Relaxed surfaces of SrMg30B42 (P-62m)

Miller indices refer to the conventional cell with roughly a = 5.3 Å, c = 35.8 Å. A slab's termination, or an adsorbate's site, needn't be the most stable one. Unless it was free, the lattice is the bulk crystal's, which may come from another functional.

A (0001) slab (84 B, 60 Mg and 2 Sr atoms), relaxed in r2SCAN:
146
Lattice="5.33 0 0 0 9.2319 0 0 0 51.0935" pbc="T T F"
Sr 5.317 0 7.82
Mg 2.651 1.518 10.471
Mg 2.651 7.714 10.471
Mg 5.314 3.047 10.615
Mg 2.653 4.616 10.635
Mg 5.314 6.185 10.615
Mg 5.314 0 11.012
Mg 1.773 3.07 13.344
Mg 1.773 6.162 13.344
Mg 1.802 0 13.389
Mg 4.435 1.556 13.401
Mg 4.444 4.616 13.352
Mg 4.435 7.676 13.401
B 0.002 0 15.028
B 3.558 0 15.039
B 0.893 1.542 15.036
B 2.664 1.543 15.024
B 0.003 3.082 15.019
B 3.553 3.082 15.028
B 0.89 4.616 15.021
B 2.665 4.616 15.011
B 3.553 6.15 15.028
B 0.003 6.15 15.019
B 0.893 7.69 15.036
B 2.664 7.689 15.024
Mg 1.78 0 16.793
Mg 4.443 1.542 16.791
Mg 1.778 3.079 16.788
Mg 4.443 4.616 16.787
Mg 1.778 6.153 16.788
Mg 4.443 7.69 16.791
B 0 0 18.521
B 3.557 0 18.517
B 0.892 1.539 18.517
B 2.665 1.539 18.522
B 0 3.078 18.521
B 3.557 3.078 18.516
B 0.892 4.616 18.516
B 2.665 4.616 18.52
B 0 6.154 18.521
B 3.557 6.154 18.516
B 0.892 7.693 18.517
B 2.665 7.693 18.522
Mg 1.778 0 20.275
Mg 4.443 1.539 20.275
Mg 1.778 3.078 20.275
Mg 4.444 4.616 20.274
Mg 1.778 6.154 20.275
Mg 4.443 7.693 20.275
B 0.001 0 22.032
B 3.556 0 22.034
B 0.891 1.539 22.034
B 2.666 1.539 22.032
B 0.001 3.077 22.032
B 3.556 3.077 22.033
B 0.891 4.616 22.033
B 2.666 4.616 22.032
B 0.001 6.155 22.032
B 3.556 6.155 22.033
B 0.891 7.693 22.034
B 2.666 7.693 22.032
Mg 1.778 0 23.792
Mg 4.443 1.539 23.792
Mg 1.778 3.077 23.792
Mg 4.443 4.616 23.792
Mg 1.778 6.155 23.792
Mg 4.443 7.693 23.792
B 0 0 25.546
B 3.555 0 25.547
B 0.89 1.539 25.547
B 2.665 1.539 25.547
B 0 3.077 25.547
B 3.555 3.077 25.547
B 0.89 4.616 25.547
B 2.665 4.616 25.547
B 0 6.155 25.547
B 3.555 6.155 25.547
B 0.89 7.693 25.547
B 2.665 7.693 25.547
Mg 1.778 0 27.302
Mg 4.443 1.539 27.302
Mg 1.778 3.077 27.302
Mg 4.443 4.616 27.302
Mg 1.778 6.155 27.302
Mg 4.443 7.693 27.302
B 0.001 0 29.062
B 3.556 0 29.06
B 0.891 1.539 29.06
B 2.666 1.539 29.061
B 0.001 3.077 29.061
B 3.556 3.077 29.06
B 0.891 4.616 29.06
B 2.666 4.616 29.061
B 0.001 6.155 29.061
B 3.556 6.155 29.06
B 0.891 7.693 29.06
B 2.666 7.693 29.061
Mg 1.779 0 30.819
Mg 4.443 1.538 30.819
Mg 1.778 3.077 30.818
Mg 4.443 4.616 30.818
Mg 1.778 6.155 30.818
Mg 4.443 7.694 30.819
B 0 0 32.574
B 3.557 0 32.577
B 0.892 1.538 32.577
B 2.665 1.538 32.573
B 0 3.077 32.572
B 3.557 3.077 32.576
B 0.892 4.616 32.576
B 2.665 4.616 32.573
B 0 6.155 32.572
B 3.557 6.155 32.576
B 0.892 7.694 32.577
B 2.665 7.694 32.573
Mg 1.778 0 34.307
Mg 4.443 1.537 34.306
Mg 1.778 3.074 34.302
Mg 4.445 4.616 34.301
Mg 1.778 6.158 34.302
Mg 4.443 7.695 34.306
B 0 0 36.083
B 3.555 0 36.072
B 0.888 1.534 36.066
B 2.668 1.534 36.074
B 3.558 3.074 36.057
B 5.329 3.073 36.069
B 0.893 4.616 36.055
B 2.667 4.616 36.065
B 3.558 6.158 36.057
B 5.329 6.159 36.069
B 0.888 7.698 36.066
B 2.668 7.698 36.074
Mg 1.778 0 37.742
Mg 4.438 1.546 37.749
Mg 1.77 3.06 37.693
Mg 4.467 4.616 37.705
Mg 1.77 6.172 37.693
Mg 4.438 7.686 37.749
Mg 2.649 4.616 40.081
Mg 5.318 0 40.458
Mg 2.649 1.569 40.478
Mg 2.649 7.663 40.478
Mg 5.316 3.098 40.622
Mg 5.316 6.134 40.622
Sr 2.652 4.616 43.273

A (0001) slab with B6Mg12 beyond the crystal's formula (48 B, 42 Mg and 1 Sr atoms), relaxed in r2SCAN:
91
Lattice="5.33 0 0 -2.665 4.6159 0 0 0 61.6439" pbc="T T F"
Mg 0.948 1.436 8.59
Mg -1.717 2.975 8.591
Mg 0.948 4.513 8.59
Mg -0.829 1.437 11.322
Mg 1.835 2.975 11.322
Mg -0.829 4.514 11.322
B 0.947 1.437 12.985
B 2.724 1.436 12.996
B -1.718 2.976 12.985
B 0.059 2.975 12.996
B -2.606 4.514 12.996
B 0.947 4.514 12.985
Mg -0.83 1.437 14.753
Mg 1.835 2.975 14.753
Mg -0.829 4.514 14.753
B 0.947 1.437 16.489
B 2.724 1.437 16.485
B -1.718 2.975 16.489
B 0.059 2.976 16.485
B -2.606 4.514 16.485
B 0.947 4.514 16.489
Mg -0.83 1.437 18.243
Mg 1.835 2.976 18.243
Mg -0.83 4.514 18.243
B 0.947 1.437 20
B 2.723 1.437 19.998
B -1.718 2.976 20
B 0.058 2.976 19.998
B -2.607 4.515 19.998
B 0.947 4.515 20
Mg -0.831 1.439 21.73
Mg 1.834 2.975 21.73
Mg -0.829 4.515 21.73
B 0.946 1.436 23.486
B 2.723 1.438 23.495
B -1.719 2.978 23.486
B 0.058 2.977 23.495
B -2.607 4.515 23.496
B 0.948 4.515 23.486
Mg -0.84 1.456 25.143
Mg 1.825 2.959 25.143
Mg -0.809 4.515 25.143
Mg -2.607 4.515 27.567
Mg 2.723 1.438 28.048
Mg 0.058 2.977 28.048
Sr -2.607 4.516 30.822
Mg 2.723 1.438 33.595
Mg 0.058 2.977 33.595
Mg -2.607 4.515 34.077
Mg -0.84 1.456 36.501
Mg 1.825 2.959 36.501
Mg -0.809 4.515 36.501
B 2.723 1.438 38.149
B 0.058 2.977 38.149
B -2.607 4.515 38.148
B 0.946 1.436 38.158
B -1.719 2.978 38.158
B 0.948 4.515 38.158
Mg -0.831 1.439 39.914
Mg 1.834 2.975 39.914
Mg -0.829 4.515 39.914
B 0.947 1.437 41.644
B 2.723 1.437 41.646
B -1.718 2.976 41.644
B 0.058 2.976 41.646
B -2.607 4.515 41.646
B 0.947 4.515 41.644
Mg -0.83 1.437 43.401
Mg 1.835 2.976 43.401
Mg -0.83 4.514 43.401
B 0.947 1.437 45.155
B 2.724 1.437 45.158
B -1.718 2.975 45.155
B 0.059 2.976 45.158
B -2.606 4.514 45.158
B 0.947 4.514 45.155
Mg -0.83 1.437 46.89
Mg 1.835 2.975 46.89
Mg -0.829 4.514 46.89
B 2.724 1.436 48.648
B 0.059 2.975 48.648
B -2.606 4.514 48.648
B 0.947 1.437 48.658
B -1.718 2.976 48.659
B 0.947 4.514 48.658
Mg -0.829 1.437 50.322
Mg 1.835 2.975 50.322
Mg -0.829 4.514 50.322
Mg 0.948 1.436 53.054
Mg -1.717 2.975 53.052
Mg 0.948 4.513 53.054

A (0001) slab with B18Mg18 beyond the crystal's formula (60 B, 48 Mg and 1 Sr atoms), relaxed in r2SCAN:
109
Lattice="5.33 0 0 -2.665 4.6159 0 0 0 68.6037" pbc="T T F"
Mg 0.959 1.49 8.569
Mg -1.706 3.028 8.569
Mg 0.959 4.567 8.569
Mg -0.818 1.49 11.297
Mg 1.847 3.029 11.297
Mg -0.818 4.567 11.297
B 0.959 1.49 12.961
B 2.736 1.49 12.97
B -1.706 3.029 12.961
B 0.071 3.028 12.97
B -2.594 4.567 12.97
B 0.959 4.567 12.961
Mg -0.818 1.49 14.728
Mg 1.847 3.029 14.728
Mg -0.818 4.567 14.728
B 0.959 1.49 16.462
B 2.736 1.49 16.458
B -1.706 3.029 16.462
B 0.071 3.029 16.458
B -2.594 4.567 16.458
B 0.959 4.567 16.462
Mg -0.818 1.49 18.212
Mg 1.847 3.029 18.212
Mg -0.817 4.568 18.212
B 0.959 1.491 19.974
B 2.736 1.491 19.975
B -1.706 3.029 19.974
B 0.071 3.029 19.975
B -2.594 4.568 19.975
B 0.959 4.568 19.974
Mg -0.818 1.491 21.736
Mg 1.847 3.029 21.736
Mg -0.817 4.568 21.736
B 0.959 1.491 23.492
B 2.736 1.491 23.488
B -1.706 3.03 23.492
B 0.071 3.03 23.488
B -2.594 4.568 23.489
B 0.959 4.568 23.491
Mg -0.818 1.492 25.219
Mg 1.847 3.029 25.219
Mg -0.817 4.569 25.219
B 0.958 1.49 26.974
B 2.736 1.491 26.983
B -1.707 3.031 26.974
B 0.071 3.03 26.983
B -2.594 4.569 26.984
B 0.961 4.569 26.974
Mg -0.828 1.51 28.63
Mg 1.837 3.012 28.63
Mg -0.796 4.569 28.63
Mg -2.594 4.57 31.051
Mg 2.736 1.493 31.532
Mg 0.071 3.031 31.531
Sr -2.589 4.576 34.303
Mg 2.741 1.503 37.075
Mg 0.076 3.041 37.073
Mg -2.589 4.58 37.555
Mg -0.824 1.52 39.976
Mg 1.841 3.022 39.976
Mg -0.792 4.579 39.976
B 0.963 1.5 41.631
B 2.74 1.502 41.622
B -1.702 3.042 41.631
B 0.075 3.04 41.622
B -2.59 4.579 41.621
B 0.965 4.579 41.631
Mg -0.814 1.503 43.385
Mg 1.851 3.04 43.385
Mg -0.812 4.579 43.385
B 0.964 1.502 45.113
B 2.74 1.502 45.117
B -1.701 3.04 45.113
B 0.075 3.04 45.116
B -2.59 4.579 45.116
B 0.964 4.579 45.113
Mg -0.813 1.502 46.868
Mg 1.852 3.04 46.868
Mg -0.813 4.579 46.868
B 0.964 1.502 48.629
B 2.741 1.502 48.629
B -1.701 3.04 48.629
B 0.076 3.041 48.629
B -2.589 4.579 48.629
B 0.964 4.579 48.629
Mg -0.812 1.502 50.391
Mg 1.853 3.041 50.391
Mg -0.812 4.579 50.391
B 0.965 1.502 52.145
B 2.741 1.502 52.141
B -1.7 3.041 52.145
B 0.076 3.041 52.141
B -2.589 4.579 52.14
B 0.965 4.579 52.145
Mg -0.812 1.502 53.874
Mg 1.853 3.041 53.874
Mg -0.812 4.579 53.874
B 0.965 1.502 55.631
B 2.742 1.502 55.642
B -1.7 3.041 55.631
B 0.077 3.041 55.642
B -2.588 4.579 55.642
B 0.965 4.579 55.631
Mg -0.812 1.502 57.304
Mg 1.853 3.041 57.304
Mg -0.812 4.579 57.304
Mg 2.742 1.502 60.034
Mg 0.077 3.04 60.035
Mg -2.588 4.579 60.034

A (0001) slab with B42Mg24 beyond the crystal's formula (84 B, 54 Mg and 1 Sr atoms), relaxed in r2SCAN:
139
Lattice="5.33 0 0 -2.665 4.6159 0 0 0 75.4357" pbc="T T F"
Mg 1.776 0 7.663
Mg -0.888 1.538 7.663
Mg 1.777 3.077 7.663
B 0 0 9.345
B 3.553 0 9.347
B 0.888 1.539 9.347
B 2.665 1.539 9.347
B -1.777 3.077 9.347
B 0 3.077 9.347
Mg 1.777 0 11.111
Mg -0.888 1.539 11.111
Mg 1.777 3.077 11.111
B 0 0 12.843
B 3.553 0 12.842
B 0.888 1.539 12.842
B 2.665 1.539 12.843
B -1.777 3.077 12.842
B 0 3.077 12.843
Mg 1.777 0 14.596
Mg -0.888 1.539 14.596
Mg 1.777 3.077 14.596
B 0 0 16.356
B 3.553 0 16.357
B 0.888 1.539 16.357
B 2.665 1.539 16.356
B -1.777 3.077 16.357
B 0 3.077 16.356
Mg 1.777 0 18.111
Mg -0.888 1.539 18.111
Mg 1.777 3.077 18.111
B 0 0 19.869
B 3.553 0 19.868
B 0.888 1.539 19.868
B 2.665 1.539 19.869
B -1.777 3.077 19.868
B 0 3.077 19.869
Mg 1.777 0 21.625
Mg -0.888 1.539 21.625
Mg 1.777 3.077 21.625
B 0 0 23.382
B 3.553 0 23.381
B 0.888 1.539 23.381
B 2.665 1.539 23.382
B -1.777 3.077 23.381
B 0 3.077 23.382
Mg 1.777 0 25.143
Mg -0.888 1.539 25.143
Mg 1.777 3.077 25.143
B 0 0 26.892
B 3.553 0 26.896
B 0.888 1.539 26.896
B 2.665 1.539 26.892
B -1.777 3.077 26.896
B 0 3.077 26.892
Mg 1.778 0 28.622
Mg -0.889 1.539 28.622
Mg 1.776 3.076 28.622
B 0 0 30.39
B 3.555 0 30.379
B 0.887 1.537 30.379
B 2.665 1.539 30.389
B -1.778 3.079 30.379
B 0 3.077 30.389
Mg 1.798 0 32.037
Mg -0.899 1.557 32.037
Mg 1.766 3.059 32.037
Mg 0 0 34.46
Mg 2.665 1.539 34.944
Mg 0 3.077 34.944
Sr 0 0 37.718
Mg 2.665 1.539 40.492
Mg 0 3.077 40.492
Mg 0 0 40.976
Mg 1.798 0 43.399
Mg -0.899 1.557 43.399
Mg 1.766 3.059 43.399
B 0 0 45.046
B 2.665 1.539 45.047
B 0 3.077 45.047
B 3.555 0 45.056
B 0.887 1.537 45.056
B -1.778 3.079 45.056
Mg 1.778 0 46.814
Mg -0.889 1.539 46.814
Mg 1.776 3.076 46.814
B 0 0 48.543
B 3.553 0 48.54
B 0.888 1.539 48.54
B 2.665 1.539 48.544
B -1.777 3.077 48.54
B 0 3.077 48.544
Mg 1.777 0 50.293
Mg -0.888 1.539 50.293
Mg 1.777 3.077 50.293
B 0 0 52.053
B 3.553 0 52.054
B 0.888 1.539 52.054
B 2.665 1.539 52.053
B -1.777 3.077 52.054
B 0 3.077 52.053
Mg 1.777 0 53.811
Mg -0.888 1.539 53.811
Mg 1.777 3.077 53.811
B 0 0 55.567
B 3.553 0 55.567
B 0.888 1.539 55.567
B 2.665 1.539 55.567
B -1.777 3.077 55.567
B 0 3.077 55.567
Mg 1.777 0 57.325
Mg -0.888 1.539 57.325
Mg 1.777 3.077 57.325
B 0 0 59.08
B 3.553 0 59.079
B 0.888 1.539 59.079
B 2.665 1.539 59.08
B -1.777 3.077 59.079
B 0 3.077 59.08
Mg 1.777 0 60.839
Mg -0.888 1.539 60.839
Mg 1.777 3.077 60.839
B 0 0 62.593
B 3.553 0 62.593
B 0.888 1.539 62.593
B 2.665 1.539 62.592
B -1.777 3.077 62.593
B 0 3.077 62.592
Mg 1.777 0 64.324
Mg -0.888 1.539 64.324
Mg 1.777 3.077 64.324
B 0 0 66.09
B 3.553 0 66.089
B 0.888 1.539 66.089
B 2.665 1.539 66.088
B -1.777 3.077 66.089
B 0 3.077 66.088
Mg 1.776 0 67.773
Mg -0.888 1.538 67.773
Mg 1.777 3.077 67.773
